Relaxed surfaces of AlScY2N (P4/mmm)

Miller indices refer to the conventional cell with roughly a = 4.7 Å, c = 4.5 Å. A slab's termination, or an adsorbate's site, needn't be the most stable one. Unless it was free, the lattice is the bulk crystal's, which may come from another functional.

A (100) slab (3 Al, 3 N, 3 Sc and 6 Y atoms), relaxed in r2SCAN with the first 5 atoms held:
15
Lattice="4.4377 0 0 0 4.7675 0 0 0 27.2188" pbc="T T F"
Al 0 0 12.418
Y 2.219 2.384 12.418
Y 2.219 0 14.801
Sc 0 2.384 14.801
N 2.219 2.384 14.801
Y 2.219 2.384 7.631
Al 0 0 7.941
Y 2.219 0 10.047
Sc 0 2.384 9.962
N 2.219 2.384 9.994
Al 0 0 17.221
Y 2.219 2.384 17.192
N 2.219 2.384 19.535
Sc 0 2.384 19.582
Y 2.219 0 19.668

A (001) slab (3 Al, 3 N, 3 Sc and 6 Y atoms), relaxed in r2SCAN with the first 5 atoms held:
15
Lattice="4.7675 0 0 0 4.7675 0 0 0 26.3943" pbc="T T F"
Al 0 0 12.088
Sc 2.384 2.384 12.088
Y 2.384 0 14.307
Y 0 2.384 14.307
N 2.384 2.384 14.307
Sc 2.384 2.384 7.723
Al 0 0 7.861
Y 2.384 0 9.847
Y 0 2.384 9.847
N 2.384 2.384 9.846
Sc 2.384 2.384 16.525
Al 0 0 16.569
N 2.384 2.384 18.661
Y 2.384 0 18.816
Y 0 2.384 18.816

A (110) slab (5 Al, 5 N, 5 Sc and 10 Y atoms), relaxed in r2SCAN:
25
Lattice="4.4377 0 0 0 6.7423 0 0 0 32.1557" pbc="T T F"
Y 2.219 4.89 7.859
Sc 0 0.035 9.22
N 2.219 6.609 9.28
Al 0 3.536 9.567
Y 2.219 1.795 10.807
Y 2.219 5.144 11.129
Al 0 0.042 12.72
Sc 0 3.332 12.698
N 2.219 3.358 12.71
Y 2.219 1.652 14.355
Y 2.219 5.022 14.419
Sc 0 0.003 16.078
Al 0 3.344 16.078
N 2.219 6.733 16.078
Y 2.219 5.022 17.737
Y 2.219 1.652 17.8
Al 0 0.042 19.436
N 2.219 3.358 19.446
Sc 0 3.332 19.458
Y 2.219 5.144 21.026
Y 2.219 1.795 21.349
Al 0 3.536 22.588
Sc 0 0.035 22.936
N 2.219 6.609 22.876
Y 2.219 4.89 24.296

A (211) slab (12 Al, 12 N, 12 Sc and 24 Y atoms), relaxed in r2SCAN with the first 24 atoms held:
60
Lattice="6.5133 0 0 0.9322 16.1164 0 0 0 26.8308" pbc="T T F"
Sc 2.211 5.137 11.494
Y 5.468 5.137 11.494
Sc 2.677 13.195 11.494
Y 5.934 13.195 11.494
Al 0.466 2.417 12.454
Y 3.723 2.417 12.454
N 0.699 6.446 12.454
Al 0.932 10.475 12.454
Y 4.189 10.475 12.454
N 1.165 14.504 12.454
Y 2.444 7.755 13.415
Sc 5.701 7.755 13.415
Y 2.91 15.814 13.415
Sc 6.167 15.814 13.415
N 3.723 1.007 14.376
Y 0.699 5.036 14.376
Al 3.956 5.036 14.376
N 4.189 9.065 14.376
Y 1.165 13.094 14.376
Al 4.422 13.094 14.376
Sc 2.211 2.316 15.337
Y 5.468 2.316 15.337
Sc 2.677 10.374 15.337
Y 5.934 10.374 15.337
Y 5.281 0.103 7.713
Sc 5.752 8.133 7.927
Y 3.692 5.319 8.638
Y 4.128 13.349 8.639
N 0.123 1.246 8.794
Al 0.435 5.23 8.764
N 0.55 9.263 8.784
Al 0.901 13.256 8.76
Y 2.03 2.433 9.308
Y 2.476 10.475 9.314
Sc 5.317 2.644 9.598
Sc 5.759 10.683 9.585
N 3.683 3.861 10.472
N 4.143 11.908 10.474
Y 1.269 15.905 10.54
Y 0.819 7.842 10.553
Al 4.065 7.853 10.59
Al 4.52 15.904 10.586
Al 0.834 7.665 16.245
Al 1.289 15.716 16.241
Y 4.085 7.664 16.291
Y 4.535 15.727 16.278
N 0.739 3.591 16.359
N 1.211 11.661 16.357
Sc 5.618 4.808 17.233
Sc 6.108 12.886 17.246
Y 2.392 5.019 17.523
Y 2.878 13.094 17.517
N 4.299 6.207 18.037
N 4.804 14.306 18.046
Al 3.987 2.223 18.067
Al 4.453 10.313 18.07
Y 0.73 2.134 18.193
Y 1.226 10.22 18.192
Sc 6.115 15.436 18.904
Y 5.654 7.35 19.118
